Relaxed structures from a DFT study of interstitial Cu in SiC (P63mc); 4H polytype

They can include metastable forms, forms that only their symmetry keeps from distorting, and reference structures, such as a clean host or a free molecule. Many lattices were held, and may come from another functional. Learned potentials proposed many of the starting structures, and made any amorphous part.

A supercell with the defect (80 C, 1 Cu and 79 Si atoms, charge -3), relaxed in r2SCAN:
160
Lattice="-6.1558 10.6622 0 7.6948 -2.6655 -10.0772 -12.3116 -5.3311 0" pbc="T T T"
Si -7.694 -2.666 -10.075
Si -6.152 0.004 -10.076
C -6.158 -5.33 -8.19
C -3.081 -5.336 -8.195
C -7.695 -2.664 -8.191
C -4.615 -2.666 -8.192
C -1.535 -2.664 -8.197
C 4.616 -2.665 -8.189
C 1.54 -2.647 -8.166
C -9.233 -0.001 -8.189
C -6.155 0.003 -8.191
C -3.078 0.001 -8.19
C 0.001 0.002 -8.187
C 3.077 0 -8.193
C -10.774 2.665 -8.189
C -7.701 2.665 -8.195
C -4.615 2.67 -8.197
C -1.537 2.666 -8.187
C 1.535 2.667 -8.196
C -6.173 5.32 -8.167
C -3.06 5.323 -8.165
C 0.003 5.33 -8.186
Si -4.617 -6.217 -7.555
Si -3.07 -3.558 -7.561
Si 0.005 -3.557 -7.559
Si -1.539 -0.892 -7.558
Si 4.613 -0.888 -7.557
Si -9.232 1.777 -7.555
Si -6.155 1.788 -7.56
Si -3.082 1.78 -7.558
Si -0.003 1.776 -7.557
Si 3.073 1.774 -7.559
Si -4.618 4.45 -7.559
Si 1.54 4.442 -7.556
Si -3.084 7.106 -7.559
Si -0.003 7.108 -7.558
Si -6.155 -3.551 -7.545
Si -7.691 -0.888 -7.544
Si -4.617 -0.889 -7.545
Si 1.538 -0.888 -7.548
Si -7.697 4.441 -7.548
Si -1.539 4.442 -7.548
C -7.697 -6.217 -5.662
C -9.246 -3.557 -5.687
C -6.156 -3.553 -5.665
C -3.068 -3.561 -5.689
C -10.772 -0.889 -5.662
C -7.694 -0.887 -5.665
C -4.617 -0.887 -5.667
C -1.541 -0.889 -5.663
C 1.536 -0.884 -5.653
C -12.312 1.777 -5.661
C -9.235 1.776 -5.662
C -6.157 1.791 -5.688
C -3.081 1.778 -5.663
C -0.006 1.777 -5.662
C -10.776 4.443 -5.662
C -7.703 4.439 -5.656
C -4.615 4.446 -5.659
C -1.533 4.44 -5.65
C -6.154 7.108 -5.66
C -3.075 7.111 -5.657
Si -9.236 -5.321 -5.029
Si -6.157 -5.317 -5.028
Si -10.77 -2.67 -5.032
Si -7.694 -2.664 -4.995
Si -4.615 -2.664 -4.996
Si -1.544 -2.671 -5.033
Si -12.306 -0.002 -5.033
Si -9.222 -0.006 -5.028
Si -6.153 0.002 -4.997
Si -3.089 -0.006 -5.03
Si -0.005 -0.001 -5.034
Si -13.85 2.672 -5.035
Si -10.769 2.668 -5.035
Si -7.69 2.663 -5.029
Si -4.625 2.665 -5.033
Si -1.544 2.662 -5.032
Si -9.234 5.339 -5.029
Si -6.159 5.329 -5.039
Si -3.077 5.333 -5.037
Si -4.618 7.998 -5.037
C -7.822 -2.74 -3.199
C -4.492 -2.732 -3.2
C -6.151 0.14 -3.2
C -9.243 -5.357 -3.144
C -10.802 -2.662 -3.148
C -12.311 0.001 -3.146
C -9.234 -0.003 -3.149
C -3.078 0 -3.15
C -0.003 -0.001 -3.146
C -13.844 2.668 -3.147
C -10.774 2.664 -3.147
C -7.71 2.673 -3.144
C -4.602 2.687 -3.146
C -1.549 2.665 -3.145
C -12.311 5.333 -3.149
C -9.232 5.314 -3.144
C -6.156 5.328 -3.148
C -3.07 5.34 -3.146
C -7.667 8 -3.146
C -4.609 7.988 -3.147
Si -10.769 -4.441 -2.526
Si -7.695 -4.405 -2.531
Si -12.319 -1.782 -2.522
Si -9.203 -1.799 -2.532
Cu -6.16 -1.78 -2.523
Si -3.108 -1.798 -2.533
Si -13.845 0.894 -2.519
Si -10.758 0.883 -2.521
Si -7.656 0.867 -2.533
Si -4.65 0.87 -2.534
Si -1.552 0.88 -2.521
Si -6.159 3.543 -2.527
Si -15.389 3.55 -2.521
Si -12.306 3.57 -2.522
Si -9.227 3.557 -2.523
Si -3.082 3.559 -2.521
Si -7.702 6.222 -2.527
Si -4.619 6.215 -2.522
Si -10.769 6.263 -2.533
Si -6.15 8.88 -2.523
C -10.773 -4.444 -0.628
C -12.314 -1.778 -0.624
C -9.233 -1.781 -0.626
C -13.848 0.89 -0.624
C -10.77 0.888 -0.624
C -7.69 0.888 -0.626
C -4.618 0.889 -0.626
C -1.54 0.888 -0.622
C -15.388 3.551 -0.623
C -12.309 3.556 -0.624
C -9.232 3.554 -0.621
C -6.156 3.553 -0.625
C -3.078 3.556 -0.622
C -13.852 6.22 -0.626
C -10.769 6.223 -0.626
C -7.695 6.22 -0.626
C -4.617 6.218 -0.624
C -9.232 8.883 -0.624
C -6.152 8.884 -0.622
C -6.155 -1.778 -0.475
Si -10.762 -2.664 -0.008
Si -7.662 -2.648 -0.006
Si -12.307 0 0.001
Si -9.218 -0.007 -0.013
Si -6.155 -0.038 -0.007
Si -3.091 -0.007 -0.012
Si 0.001 0.001 -0.004
Si -16.927 2.666 0
Si -10.771 2.666 -0.002
Si -7.694 2.653 -0.006
Si -4.62 2.652 -0.007
Si -1.54 2.664 -0.001
Si -15.381 5.339 -0.008
Si -12.309 5.348 -0.014
Si -9.244 5.337 -0.006
Si -6.162 5.329 -0.006
Si -10.804 8.015 -0.006
Si -7.706 8 -0.006
